Relaxed structures from a DFT study of interstitial H at the Lomer edge dislocation in Ge (Fd-3m)

They can include metastable forms and reference structures, such as a clean host or a free molecule. Learned potentials proposed many of the starting structures, and made any amorphous part.

The defect in the dipole's cell (Ge560H), relaxed in r2SCAN:
561
Lattice="19.962 -20.1924 -2.0262 19.9653 20.1924 1.9898 0 0 16.0607" pbc="T T T"
Ge 34.838 -4.911 -0.064
Ge 20.058 -18.029 -0.019
Ge 22.159 -16.587 -0.021
Ge 18.187 -16.532 -0.013
Ge 20.496 -12.266 -0.02
Ge 24.501 -12.27 -0.025
Ge 16.593 -12.208 -0.016
Ge 12.66 -12.085 -0.013
Ge 10.645 -10.764 -0.01
Ge 14.665 -10.764 -0.014
Ge 18.564 -10.79 -0.017
Ge 22.501 -10.816 -0.023
Ge 26.565 -10.845 -0.025
Ge 8.644 -6.775 -0.007
Ge 12.638 -6.774 -0.012
Ge 16.514 -6.609 -0.014
Ge 20.386 -6.489 -0.019
Ge 24.416 -6.448 -0.021
Ge 28.532 -6.349 0.031
Ge 32.675 -6.279 -0.036
Ge 10.641 -5.478 -0.009
Ge 6.779 -5.267 -0.007
Ge 14.504 -5.267 -0.011
Ge 18.348 -5.054 -0.018
Ge 22.322 -5.028 -0.022
Ge 26.382 -4.954 -0.023
Ge 9.397 -1.312 -0.009
Ge 11.889 -1.312 -0.008
Ge 5.644 -0.819 -0.003
Ge 15.642 -0.818 -0.014
Ge 1.619 -0.737 -0.001
Ge 19.671 -0.74 -0.016
Ge 23.703 -0.681 -0.02
Ge 37.512 -0.672 -0.039
Ge 27.797 -0.518 -0.002
Ge 30.572 -4.828 0.06
Ge 33.013 -1.922 1.94
Ge 19.686 -19.438 1.987
Ge 22.34 -15.154 1.986
Ge 18.369 -15.121 1.992
Ge 20.402 -13.69 1.989
Ge 24.426 -13.736 1.984
Ge 16.523 -13.578 1.993
Ge 10.642 -9.428 1.998
Ge 14.662 -9.424 1.993
Ge 18.561 -9.397 1.991
Ge 22.498 -9.365 1.986
Ge 26.551 -9.366 2.001
Ge 30.607 -9.329 1.984
Ge 8.628 -8.106 2.001
Ge 12.657 -8.105 1.996
Ge 16.589 -7.98 1.993
Ge 20.487 -7.916 1.989
Ge 24.496 -7.918 1.986
Ge 28.552 -7.867 2.007
Ge 10.642 -4.175 1.998
Ge 6.869 -3.906 2.001
Ge 14.417 -3.905 1.996
Ge 18.165 -3.636 1.989
Ge 22.147 -3.593 1.985
Ge 26.256 -3.489 1.981
Ge 34.955 -3.482 1.969
Ge 30.634 -3.206 1.981
Ge 8.87 -2.601 1.998
Ge 12.415 -2.602 2
Ge 5.193 -2.217 2.003
Ge 16.092 -2.216 1.993
Ge 20.043 -2.149 1.99
Ge 24.061 -2.1 1.986
Ge 37.153 -2.095 1.965
Ge 28.231 -1.966 1.98
Ge 8.278 1.974 2.002
Ge 13.01 1.975 1.996
Ge 4.114 2.117 2.005
Ge 17.177 2.117 1.993
Ge 21.196 2.164 1.991
Ge 25.147 2.231 1.991
Ge 36.091 2.24 1.975
Ge 28.847 2.599 1.969
Ge 32.392 2.6 1.968
Ge 10.643 3.246 1.999
Ge 6.308 3.5 2.001
Ge 14.98 3.5 1.996
Ge 19.093 3.607 1.994
Ge 23.077 3.649 1.993
Ge 26.842 3.903 1.979
Ge 34.393 3.908 1.978
Ge 30.619 4.176 1.976
Ge 8.62 7.834 2
Ge 12.669 7.837 1.997
Ge 16.747 7.93 1.994
Ge 20.758 7.925 1.991
Ge 24.661 7.982 1.985
Ge 28.594 8.106 1.982
Ge 10.643 9.345 1.999
Ge 14.679 9.358 1.994
Ge 18.749 9.378 1.993
Ge 22.689 9.402 1.987
Ge 26.589 9.426 1.985
Ge 24.734 13.583 1.986
Ge 20.86 13.706 1.992
Ge 16.826 13.759 1.992
Ge 22.9 15.138 1.987
Ge 18.925 15.171 1.987
Ge 20.051 -18.033 3.996
Ge 22.153 -16.591 3.991
Ge 18.176 -16.541 3.995
Ge 20.497 -12.264 3.996
Ge 24.495 -12.279 3.998
Ge 16.591 -12.208 4
Ge 12.659 -12.085 4.003
Ge 26.558 -10.86 4.002
Ge 10.644 -10.765 4.006
Ge 14.664 -10.764 4.001
Ge 18.563 -10.79 3.999
Ge 22.502 -10.816 3.994
Ge 8.644 -6.774 4.008
Ge 12.64 -6.773 4.003
Ge 16.519 -6.608 4
Ge 20.394 -6.487 3.994
Ge 24.427 -6.447 3.991
Ge 28.558 -6.306 3.984
Ge 32.662 -6.293 3.984
Ge 10.642 -5.477 4.006
Ge 6.778 -5.267 4.008
Ge 14.507 -5.267 4.004
Ge 18.355 -5.054 3.997
Ge 22.335 -5.028 3.993
Ge 26.4 -4.951 3.989
Ge 34.82 -4.941 3.979
Ge 30.61 -4.758 3.98
Ge 9.397 -1.312 4.005
Ge 11.889 -1.312 4.007
Ge 5.639 -0.821 4.011
Ge 15.646 -0.819 4
Ge 1.609 -0.741 4.013
Ge 19.68 -0.742 3.997
Ge 23.722 -0.685 3.995
Ge 37.497 -0.684 3.977
Ge 27.833 -0.548 3.988
Ge 33.4 -0.545 3.975
Ge 7.866 0.557 4.009
Ge 13.419 0.558 4.003
Ge 3.764 0.697 4.012
Ge 17.523 0.698 4
Ge 21.566 0.754 3.998
Ge 25.603 0.829 3.994
Ge 35.627 0.84 3.978
Ge 29.371 1.318 3.984
Ge 31.867 1.322 3.984
Ge 10.646 4.782 4.006
Ge 6.439 4.962 4.009
Ge 14.851 4.964 4.003
Ge 18.912 5.042 4
Ge 22.892 5.064 3.999
Ge 26.747 5.266 3.987
Ge 34.478 5.272 3.983
Ge 30.613 5.478 3.984
Ge 8.594 6.315 4.007
Ge 12.695 6.317 4.005
Ge 16.821 6.462 4.002
Ge 20.854 6.498 4
Ge 24.736 6.61 3.992
Ge 28.614 6.774 3.989
Ge 32.61 6.777 3.985
Ge 18.749 10.831 4
Ge 22.689 10.796 3.996
Ge 26.587 10.766 3.993
Ge 14.681 10.862 4.002
Ge 24.662 12.212 3.993
Ge 16.751 12.287 3.997
Ge 20.762 12.277 3.997
Ge 12.67 12.386 3.998
Ge 19.104 16.604 3.997
Ge 23.086 16.555 3.996
Ge 21.21 18.045 3.994
Ge 19.686 -19.438 6.004
Ge 22.334 -15.162 6.001
Ge 18.366 -15.122 6
Ge 20.4 -13.692 5.999
Ge 24.418 -13.748 5.998
Ge 16.522 -13.579 6.007
Ge 10.643 -9.428 6.013
Ge 14.664 -9.424 6.008
Ge 18.564 -9.396 6.006
Ge 22.503 -9.364 6
Ge 26.571 -9.339 5.997
Ge 30.609 -9.325 5.995
Ge 8.628 -8.106 6.016
Ge 12.657 -8.105 6.011
Ge 16.591 -7.979 6.008
Ge 20.491 -7.914 6.003
Ge 24.501 -7.913 5.999
Ge 28.583 -7.815 5.996
Ge 10.642 -4.175 6.013
Ge 6.868 -3.905 6.016
Ge 14.418 -3.905 6.011
Ge 18.168 -3.636 6.004
Ge 22.153 -3.594 6.001
Ge 26.27 -3.489 5.997
Ge 34.952 -3.485 5.992
Ge 30.612 -3.234 5.995
Ge 8.87 -2.6 6.013
Ge 12.415 -2.602 6.015
Ge 5.191 -2.218 6.019
Ge 16.094 -2.216 6.008
Ge 20.047 -2.15 6.005
Ge 24.07 -2.105 6.002
Ge 37.149 -2.099 5.987
Ge 28.241 -1.962 5.998
Ge 32.986 -1.953 5.991
Ge 8.277 1.973 6.016
Ge 13.012 1.974 6.01
Ge 4.11 2.115 6.02
Ge 17.179 2.116 6.007
Ge 21.2 2.162 6.004
Ge 25.156 2.225 6.001
Ge 36.07 2.23 5.988
Ge 28.841 2.603 5.994
Ge 32.387 2.607 5.995
Ge 10.644 3.244 6.013
Ge 6.306 3.498 6.016
Ge 14.982 3.499 6.011
Ge 19.095 3.607 6.008
Ge 23.082 3.645 6.005
Ge 26.839 3.908 5.998
Ge 34.388 3.914 5.992
Ge 30.613 4.18 5.995
Ge 8.622 7.832 6.016
Ge 12.672 7.833 6.014
Ge 16.748 7.929 6.01
Ge 20.758 7.926 6.006
Ge 24.662 7.981 6.001
Ge 28.595 8.104 5.998
Ge 10.649 9.342 6.015
Ge 14.68 9.357 6.01
Ge 18.749 9.378 6.008
Ge 22.69 9.401 6.003
Ge 26.59 9.425 6
Ge 24.732 13.584 6.001
Ge 16.827 13.75 6.008
Ge 20.857 13.706 6.006
Ge 22.896 15.138 6.003
Ge 18.918 15.169 6.004
Ge 20.057 -18.03 8.012
Ge 22.157 -16.59 8.009
Ge 18.186 -16.533 8.005
Ge 20.494 -12.268 8.009
Ge 24.495 -12.279 7.999
Ge 16.592 -12.209 8.014
Ge 12.66 -12.086 8.018
Ge 26.558 -10.86 7.993
Ge 10.644 -10.765 8.021
Ge 14.665 -10.765 8.015
Ge 18.563 -10.791 8.012
Ge 22.5 -10.818 8.005
Ge 8.644 -6.774 8.023
Ge 12.64 -6.773 8.018
Ge 16.519 -6.608 8.015
Ge 20.394 -6.487 8.009
Ge 24.427 -6.447 8.006
Ge 28.558 -6.306 8.008
Ge 32.662 -6.293 8.004
Ge 10.642 -5.477 8.021
Ge 6.778 -5.267 8.023
Ge 14.507 -5.267 8.019
Ge 18.355 -5.054 8.013
Ge 22.335 -5.028 8.01
Ge 26.399 -4.951 8.007
Ge 34.82 -4.941 8.004
Ge 30.61 -4.759 8.01
Ge 9.397 -1.312 8.021
Ge 11.889 -1.312 8.022
Ge 5.639 -0.821 8.027
Ge 15.646 -0.819 8.015
Ge 1.609 -0.741 8.029
Ge 19.679 -0.742 8.012
Ge 23.722 -0.685 8.008
Ge 37.498 -0.684 7.997
Ge 27.833 -0.548 8.008
Ge 33.401 -0.544 8.006
Ge 7.866 0.557 8.024
Ge 13.42 0.557 8.018
Ge 3.764 0.697 8.027
Ge 17.523 0.698 8.014
Ge 21.565 0.755 8.011
Ge 25.603 0.829 8.009
Ge 35.627 0.84 7.998
Ge 29.371 1.318 8.004
Ge 31.866 1.322 8.006
Ge 10.646 4.78 8.021
Ge 6.439 4.96 8.023
Ge 14.852 4.961 8.018
Ge 18.912 5.041 8.014
Ge 22.892 5.064 8.01
Ge 26.747 5.266 8.008
Ge 34.477 5.271 8.002
Ge 30.612 5.478 8.005
Ge 8.595 6.312 8.022
Ge 12.697 6.312 8.02
Ge 16.822 6.461 8.018
Ge 20.854 6.499 8.013
Ge 24.736 6.61 8.009
Ge 28.614 6.773 8.006
Ge 32.609 6.776 8
Ge 18.75 10.829 8.016
Ge 22.688 10.796 8.01
Ge 26.588 10.766 8.008
Ge 14.682 10.861 8.019
Ge 24.662 12.212 8.008
Ge 16.751 12.284 8.017
Ge 20.761 12.278 8.013
Ge 12.669 12.381 8.02
Ge 19.101 16.601 8.014
Ge 23.083 16.555 8.012
Ge 21.206 18.044 8.01
Ge 19.695 -19.436 10.018
Ge 22.34 -15.155 10.016
Ge 18.367 -15.124 10.019
Ge 20.401 -13.692 10.016
Ge 24.426 -13.737 10.013
Ge 16.523 -13.579 10.022
Ge 10.642 -9.428 10.028
Ge 14.662 -9.425 10.022
Ge 18.561 -9.398 10.02
Ge 22.498 -9.367 10.013
Ge 26.551 -9.367 9.994
Ge 30.607 -9.33 10.005
Ge 8.628 -8.106 10.031
Ge 12.657 -8.105 10.026
Ge 16.589 -7.98 10.022
Ge 20.486 -7.917 10.017
Ge 24.495 -7.919 10.011
Ge 28.552 -7.867 9.985
Ge 10.642 -4.175 10.029
Ge 6.869 -3.905 10.031
Ge 14.417 -3.905 10.026
Ge 18.164 -3.636 10.019
Ge 22.147 -3.593 10.016
Ge 26.255 -3.488 10.014
Ge 34.955 -3.482 10.014
Ge 30.634 -3.205 10.007
Ge 8.87 -2.6 10.028
Ge 12.415 -2.602 10.03
Ge 5.193 -2.217 10.034
Ge 16.092 -2.216 10.023
Ge 20.042 -2.149 10.02
Ge 24.061 -2.1 10.018
Ge 37.153 -2.096 10.009
Ge 28.231 -1.966 10.016
Ge 33.013 -1.921 10.043
Ge 8.278 1.973 10.031
Ge 13.011 1.974 10.025
Ge 4.113 2.116 10.035
Ge 17.177 2.116 10.021
Ge 21.196 2.164 10.017
Ge 25.147 2.231 10.011
Ge 36.091 2.239 10.002
Ge 28.847 2.599 10.019
Ge 32.391 2.6 10.022
Ge 10.644 3.245 10.029
Ge 6.308 3.499 10.031
Ge 14.981 3.499 10.026
Ge 19.092 3.607 10.023
Ge 23.077 3.649 10.017
Ge 26.842 3.903 10.016
Ge 34.393 3.908 10.007
Ge 30.619 4.175 10.013
Ge 8.622 7.832 10.028
Ge 12.672 7.833 10.025
Ge 16.748 7.929 10.025
Ge 20.758 7.925 10.021
Ge 24.661 7.982 10.016
Ge 28.594 8.106 10.013
Ge 10.648 9.341 10.027
Ge 14.68 9.356 10.027
Ge 18.75 9.378 10.024
Ge 22.689 9.401 10.018
Ge 26.589 9.426 10.015
Ge 24.732 13.584 10.016
Ge 16.827 13.75 10.026
Ge 20.857 13.706 10.022
Ge 22.896 15.138 10.019
Ge 18.918 15.169 10.024
Ge 30.572 -4.826 11.929
Ge 20.057 -18.028 12.027
Ge 22.159 -16.588 12.023
Ge 18.18 -16.538 12.026
Ge 20.496 -12.267 12.025
Ge 24.501 -12.27 12.021
Ge 16.593 -12.209 12.03
Ge 12.661 -12.086 12.033
Ge 10.645 -10.765 12.036
Ge 14.666 -10.764 12.031
Ge 18.564 -10.791 12.028
Ge 22.501 -10.816 12.022
Ge 26.564 -10.846 12.019
Ge 8.644 -6.775 12.038
Ge 12.638 -6.774 12.033
Ge 16.514 -6.61 12.03
Ge 20.386 -6.489 12.023
Ge 24.415 -6.449 12.017
Ge 28.531 -6.349 11.962
Ge 32.675 -6.279 12.023
Ge 10.641 -5.478 12.036
Ge 6.779 -5.267 12.038
Ge 14.504 -5.267 12.034
Ge 18.348 -5.054 12.028
Ge 22.321 -5.028 12.025
Ge 26.382 -4.954 12.018
Ge 34.837 -4.911 12.048
Ge 9.397 -1.312 12.036
Ge 11.889 -1.313 12.037
Ge 5.643 -0.819 12.042
Ge 15.642 -0.818 12.03
Ge 1.618 -0.737 12.043
Ge 19.671 -0.74 12.026
Ge 23.702 -0.681 12.023
Ge 37.512 -0.672 12.015
Ge 27.796 -0.518 11.998
Ge 7.869 0.558 12.039
Ge 13.417 0.558 12.033
Ge 3.77 0.699 12.042
Ge 17.518 0.699 12.03
Ge 21.556 0.757 12.025
Ge 25.581 0.839 12.017
Ge 35.642 0.853 11.999
Ge 29.39 1.305 12.024
Ge 31.895 1.287 12.023
Ge 10.646 4.782 12.036
Ge 6.44 4.962 12.039
Ge 14.85 4.963 12.034
Ge 18.911 5.041 12.03
Ge 22.892 5.063 12.026
Ge 26.747 5.267 12.021
Ge 34.479 5.269 12.016
Ge 30.613 5.48 12.018
Ge 8.594 6.314 12.037
Ge 12.694 6.316 12.035
Ge 16.821 6.461 12.034
Ge 20.854 6.498 12.029
Ge 24.735 6.61 12.024
Ge 28.614 6.774 12.021
Ge 32.612 6.775 12.015
Ge 18.749 10.831 12.032
Ge 22.688 10.796 12.025
Ge 26.587 10.766 12.023
Ge 14.68 10.862 12.035
Ge 24.662 12.213 12.023
Ge 16.75 12.287 12.037
Ge 20.761 12.278 12.028
Ge 12.669 12.386 12.042
Ge 19.104 16.604 12.032
Ge 23.086 16.555 12.027
Ge 21.21 18.045 12.027
Ge 33.47 -0.56 12.095
Ge 19.696 -19.436 14.035
Ge 22.34 -15.155 14.031
Ge 18.368 -15.124 14.034
Ge 20.401 -13.692 14.033
Ge 24.426 -13.736 14.029
Ge 16.523 -13.579 14.038
Ge 10.643 -9.428 14.043
Ge 14.663 -9.424 14.038
Ge 18.563 -9.396 14.036
Ge 22.501 -9.364 14.03
Ge 26.571 -9.339 14.027
Ge 30.599 -9.325 14.025
Ge 8.628 -8.106 14.046
Ge 12.657 -8.105 14.041
Ge 16.59 -7.979 14.038
Ge 20.488 -7.915 14.033
Ge 24.499 -7.913 14.029
Ge 28.574 -7.814 14.026
H 28.555 -4.719 14.026
Ge 10.641 -4.176 14.044
Ge 6.873 -3.905 14.046
Ge 14.41 -3.906 14.041
Ge 29.8 -3.738 14.025
Ge 18.144 -3.638 14.034
Ge 22.095 -3.596 14.031
Ge 26.143 -3.479 14.028
Ge 34.983 -3.389 14.022
Ge 8.871 -2.6 14.043
Ge 12.412 -2.602 14.045
Ge 5.201 -2.217 14.049
Ge 16.08 -2.216 14.039
Ge 20.013 -2.149 14.036
Ge 23.989 -2.104 14.032
Ge 37.194 -2.101 14.018
Ge 32.919 -2.017 14.022
Ge 28.027 -1.907 14.028
Ge 8.279 1.975 14.047
Ge 13.01 1.975 14.041
Ge 17.177 2.117 14.037
Ge 21.197 2.163 14.034
Ge 25.151 2.229 14.031
Ge 36.086 2.233 14.019
Ge 28.848 2.599 14.024
Ge 32.388 2.601 14.026
Ge 10.643 3.246 14.044
Ge 6.308 3.5 14.046
Ge 14.98 3.5 14.042
Ge 19.093 3.607 14.039
Ge 23.079 3.647 14.035
Ge 26.843 3.903 14.028
Ge 34.392 3.906 14.022
Ge 30.618 4.178 14.025
Ge 8.62 7.834 14.044
Ge 12.669 7.837 14.043
Ge 16.747 7.93 14.041
Ge 20.758 7.925 14.036
Ge 24.661 7.982 14.031
Ge 28.595 8.106 14.028
Ge 10.643 9.345 14.043
Ge 14.679 9.358 14.044
Ge 18.749 9.378 14.039
Ge 22.689 9.402 14.033
Ge 26.589 9.426 14.031
Ge 24.734 13.584 14.031
Ge 20.86 13.706 14.036
Ge 16.826 13.759 14.043
Ge 22.9 15.138 14.035
Ge 18.925 15.171 14.041
Ge 4.114 2.117 14.05
Ge 33.47 -0.559 15.949
Ge 13.417 0.558 16.049
Ge 17.518 0.699 16.046
Ge 21.556 0.758 16.045
Ge 25.581 0.838 16.047
Ge 35.641 0.854 16.038
Ge 29.389 1.305 16.026
Ge 31.895 1.288 16.029
Ge 14.85 4.964 16.049
Ge 18.912 5.041 16.045
Ge 22.892 5.063 16.042
Ge 26.747 5.267 16.034
Ge 34.479 5.269 16.029
Ge 30.613 5.48 16.032
Ge 16.822 6.461 16.048
Ge 20.854 6.498 16.045
Ge 24.735 6.61 16.038
Ge 28.614 6.775 16.036
Ge 32.612 6.776 16.03
Ge 18.749 10.831 16.047
Ge 22.688 10.797 16.04
Ge 26.587 10.767 16.038
Ge 14.679 10.868 16.049
Ge 24.662 12.213 16.038
Ge 16.752 12.288 16.048
Ge 20.761 12.279 16.043
Ge 19.136 16.609 16.045
Ge 23.099 16.556 16.042
Ge 21.231 18.047 16.041
Ge 7.869 0.558 16.055
Ge 3.77 0.699 16.058
Ge 10.645 4.783 16.051
Ge 6.44 4.963 16.054
Ge 8.594 6.316 16.053
Ge 12.694 6.317 16.05
Ge 12.661 12.383 16.05
